Relaxed structures from a DFT study of gaseous TMDSO; name: 1,1,3,3-tetramethyldisiloxane

They can include metastable forms and fragments. An ion may have rearranged or come apart. Learned potentials proposed many of the starting structures.

The neutral form of the molecule with SMILES C[SiH](C)O[SiH](C)C (4 C, 14 H, 1 O and 2 Si atoms, singlet), relaxed in ωB97X-D3(BJ):
21
pbc="F F F"
C 1.504 1.018 -1.561
Si 1.523 0.221 0.124
C 2.923 -0.995 0.273
O 0.109 -0.579 0.381
Si -1.41 -0.187 0.877
C -1.95 1.412 0.08
C -2.551 -1.585 0.425
H 0.679 1.742 -1.651
H 2.448 1.554 -1.75
H 1.379 0.259 -2.35
H 1.663 1.286 1.163
H 2.825 -1.793 -0.481
H 3.893 -0.495 0.118
H 2.935 -1.465 1.268
H -1.396 -0.008 2.358
H -1.979 1.315 -1.017
H -1.263 2.236 0.334
H -2.957 1.698 0.424
H -3.577 -1.379 0.769
H -2.578 -1.728 -0.667
H -2.22 -2.529 0.884

The cation of the molecule with SMILES C[SiH](C)O[SiH](C)C (4 C, 14 H, 1 O and 2 Si atoms, charge +1, doublet), relaxed in ωB97X-D3(BJ):
21
pbc="F F F"
C 1.847 0.945 -1.853
Si 1.559 0.374 -0.122
C 2.747 -0.9 0.49
O 0.001 -0.35 -0.102
Si -1.277 -0.446 0.823
C -2.156 1.513 0.413
C -2.602 -1.595 0.304
H 1.079 1.66 -2.184
H 2.826 1.447 -1.922
H 1.855 0.092 -2.55
H 1.413 1.51 0.828
H 2.763 -1.776 -0.177
H 3.764 -0.476 0.514
H 2.501 -1.236 1.509
H -1.051 -0.196 2.263
H -2.333 1.412 -0.665
H -1.327 2.157 0.732
H -3.022 1.432 1.083
H -3.526 -1.426 0.876
H -2.808 -1.518 -0.774
H -2.251 -2.622 0.513

The neutral form of the molecule with SMILES C[Si](C)O[SiH](C)C (4 C, 13 H, 1 O and 2 Si atoms, doublet), relaxed in ωB97X-D3(BJ):
20
pbc="F F F"
C 2.357 1.158 -1.645
Si 1.632 0.369 -0.11
C 2.271 -1.384 0.101
O -0.006 0.336 -0.297
Si -1.324 -0.276 0.48
C -1.568 0.601 2.106
C -2.801 -0.067 -0.632
H 2.077 0.567 -2.534
H 3.456 1.194 -1.584
H 1.984 2.184 -1.785
H 1.842 -1.869 0.991
H 1.999 -1.988 -0.782
H 3.367 -1.39 0.201
H -1.09 -1.729 0.739
H -2.437 0.192 2.645
H -1.739 1.678 1.946
H -0.683 0.491 2.753
H -2.651 -0.585 -1.592
H -2.981 0.999 -0.842
H -3.706 -0.481 -0.158

The cation of the molecule with SMILES C[Si](C)O[SiH](C)C (4 C, 13 H, 1 O and 2 Si atoms, charge +1, singlet), relaxed in ωB97X-D3(BJ):
20
pbc="F F F"
C 2.351 1.238 -1.599
Si 1.473 -0.014 -0.613
C 2.248 -1.6 -0.16
O 0.014 0.306 -0.161
Si -1.394 -0.259 0.668
C -1.603 0.846 2.13
C -2.767 -0.204 -0.561
H 2.251 0.976 -2.669
H 3.427 1.238 -1.361
H 1.926 2.241 -1.45
H 1.508 -2.333 0.194
H 2.809 -2.011 -1.015
H 2.98 -1.419 0.648
H -1.029 -1.646 1.053
H -2.48 0.519 2.713
H -1.776 1.888 1.818
H -0.73 0.818 2.799
H -2.561 -0.834 -1.44
H -2.953 0.826 -0.901
H -3.693 -0.577 -0.093

The anion of the molecule with SMILES C[Si](C)O[SiH](C)C (4 C, 13 H, 1 O and 2 Si atoms, charge -1, singlet), relaxed in ωB97X-D3(BJ):
20
pbc="F F F"
C 1.687 0.168 -2.167
Si 1.231 0.602 -0.333
C 2.766 -0.233 0.504
O 0.079 -0.716 -0.064
Si -1.432 -0.564 0.478
C -1.531 0.144 2.217
C -2.519 0.482 -0.644
H 1.907 -0.911 -2.284
H 2.578 0.742 -2.483
H 0.866 0.429 -2.859
H 2.672 -0.24 1.604
H 2.893 -1.279 0.161
H 3.686 0.329 0.255
H -2.058 -1.933 0.533
H -2.574 0.186 2.576
H -1.108 1.161 2.221
H -0.944 -0.47 2.92
H -2.527 0.073 -1.668
H -2.115 1.506 -0.692
H -3.559 0.523 -0.276

The neutral form of the molecule with SMILES C[SiH]O[SiH](C)C (3 C, 11 H, 1 O and 2 Si atoms, doublet), relaxed in ωB97X-D3(BJ):
17
pbc="F F F"
C -3.265 0.63 -0.199
Si -1.89 -0.602 0.092
O -0.491 0.029 -0.494
Si 1.11 -0.379 -0.545
C 2.098 1.192 -0.675
C 1.565 -1.35 0.979
H -3.424 0.803 -1.274
H -4.208 0.264 0.237
H -3.012 1.595 0.273
H -1.73 -0.866 1.562
H 1.336 -1.219 -1.755
H 1.804 1.771 -1.564
H 1.943 1.826 0.213
H 3.174 0.969 -0.753
H 0.973 -2.276 1.055
H 2.63 -1.631 0.956
H 1.388 -0.757 1.891

The cation of the molecule with SMILES C[SiH]O[SiH](C)C (3 C, 11 H, 1 O and 2 Si atoms, charge +1, singlet), relaxed in ωB97X-D3(BJ):
17
pbc="F F F"
C 2.735 -0.718 0.347
Si 1.506 0.257 -0.583
O 0.52 1.272 0.269
Si -0.848 0.38 0.027
C -2.02 1.017 -1.218
C -1.425 -0.607 1.451
H 3.567 -0.052 0.634
H 3.147 -1.523 -0.283
H 2.307 -1.151 1.263
H 1.836 0.733 -1.934
H 0.183 -0.708 -0.856
H -2.729 0.236 -1.531
H -2.6 1.839 -0.762
H -1.501 1.417 -2.101
H -0.591 -1.072 1.997
H -2.134 -1.385 1.131
H -1.954 0.067 2.148

The anion of the molecule with SMILES C[SiH]O[SiH](C)C (3 C, 11 H, 1 O and 2 Si atoms, charge -1, singlet), relaxed in ωB97X-D3(BJ):
17
pbc="F F F"
C 3.017 -0.491 0.046
Si 1.995 1.107 -0.385
O 0.557 0.758 0.588
Si -0.721 -0.082 0.081
C -1.738 0.842 -1.202
C -1.849 -0.438 1.55
H 3.444 -0.415 1.063
H 3.863 -0.591 -0.659
H 2.414 -1.416 -0.006
H 1.437 0.554 -1.738
H -0.356 -1.413 -0.513
H -2.598 0.24 -1.544
H -2.118 1.787 -0.781
H -1.107 1.083 -2.072
H -1.312 -1.016 2.32
H -2.739 -1.015 1.243
H -2.189 0.505 2.01

The neutral form of the molecule with SMILES C[SiH](C)[O] (2 C, 7 H, 1 O and 1 Si atoms, doublet), relaxed in ωB97X-D3(BJ):
11
pbc="F F F"
C -1.544 0.283 -0.17
Si 0.011 -0.564 0.414
C 1.533 0.307 -0.221
O 0.016 -2.19 0.019
H -2.432 -0.226 0.211
H -1.595 0.288 -1.262
H -1.567 1.322 0.171
H 0.037 -0.691 1.901
H 1.551 1.346 0.122
H 1.547 0.315 -1.314
H 2.441 -0.189 0.13

The anion of the molecule with SMILES C[SiH](C)[O] (2 C, 7 H, 1 O and 1 Si atoms, charge -1, singlet), relaxed in ωB97X-D3(BJ):
11
pbc="F F F"
C -1.525 0.189 -0.087
Si 0.074 -0.769 0.347
C 1.464 0.4 -0.255
O 0.149 -2.24 -0.185
H -2.403 -0.344 0.294
H -1.633 0.275 -1.175
H -1.524 1.2 0.341
H 0.147 -0.601 1.869
H 1.371 1.404 0.178
H 1.437 0.491 -1.348
H 2.445 -0.004 0.02

The neutral form of the molecule with SMILES [CH2][SiH](C)O[SiH](C)C (4 C, 13 H, 1 O and 2 Si atoms, doublet), relaxed in ωB97X-D3(BJ):
20
pbc="F F F"
C 1.562 -0.898 1.742
Si 1.593 -0.138 0.061
C 2.776 -1.007 -1.084
O 0.091 -0.208 -0.603
Si -1.441 0.011 -0.036
C -1.482 1.452 1.147
C -2.565 0.288 -1.492
H 2.31 -0.67 2.51
H 0.813 -1.641 2.042
H 2.007 1.29 0.199
H 2.773 -0.53 -2.077
H 2.493 -2.065 -1.207
H 3.803 -0.969 -0.687
H -1.857 -1.226 0.689
H -2.499 1.608 1.541
H -1.162 2.38 0.646
H -0.81 1.278 2.003
H -3.61 0.401 -1.163
H -2.277 1.201 -2.038
H -2.517 -0.559 -2.194

The cation of the molecule with SMILES [CH2][SiH](C)O[SiH](C)C (4 C, 13 H, 1 O and 2 Si atoms, charge +1, singlet), relaxed in ωB97X-D3(BJ):
20
pbc="F F F"
C 1.568 -1.844 1.318
Si 1.484 -0.586 0.003
C 2.926 -0.175 -1.028
O 0.15 0.181 -0.264
Si -1.513 0.361 0.17
C -1.673 2.053 0.888
C -2.479 0.069 -1.373
H 2.211 -2.685 1.011
H 0.57 -2.211 1.597
H 2.033 -1.389 2.211
H 2.8 0.79 -1.539
H 3.051 -0.964 -1.792
H 3.844 -0.166 -0.418
H -1.72 -0.706 1.182
H -2.715 2.221 1.204
H -1.418 2.824 0.144
H -1.031 2.19 1.772
H -3.556 0.149 -1.153
H -2.236 0.821 -2.14
H -2.297 -0.933 -1.791

The anion of the molecule with SMILES [CH2][SiH](C)O[SiH](C)C (4 C, 13 H, 1 O and 2 Si atoms, charge -1, singlet), relaxed in ωB97X-D3(BJ):
20
pbc="F F F"
C -1.261 1.156 1.228
Si -1.468 0.685 -0.448
C -2.643 -0.783 -0.691
O -0.088 0.133 -1.321
Si 1.357 -0.238 -0.685
C 1.282 -1.581 0.623
C 2.295 1.236 -0.005
H -0.94 2.16 1.535
H -1.406 0.446 2.055
H -1.905 1.796 -1.373
H -3.684 -0.501 -0.465
H -2.356 -1.593 0.003
H -2.594 -1.182 -1.718
H 2.192 -0.79 -1.813
H 0.737 -2.462 0.246
H 2.296 -1.902 0.92
H 0.75 -1.196 1.506
H 3.318 0.949 0.296
H 2.366 2.035 -0.761
H 1.752 1.631 0.868
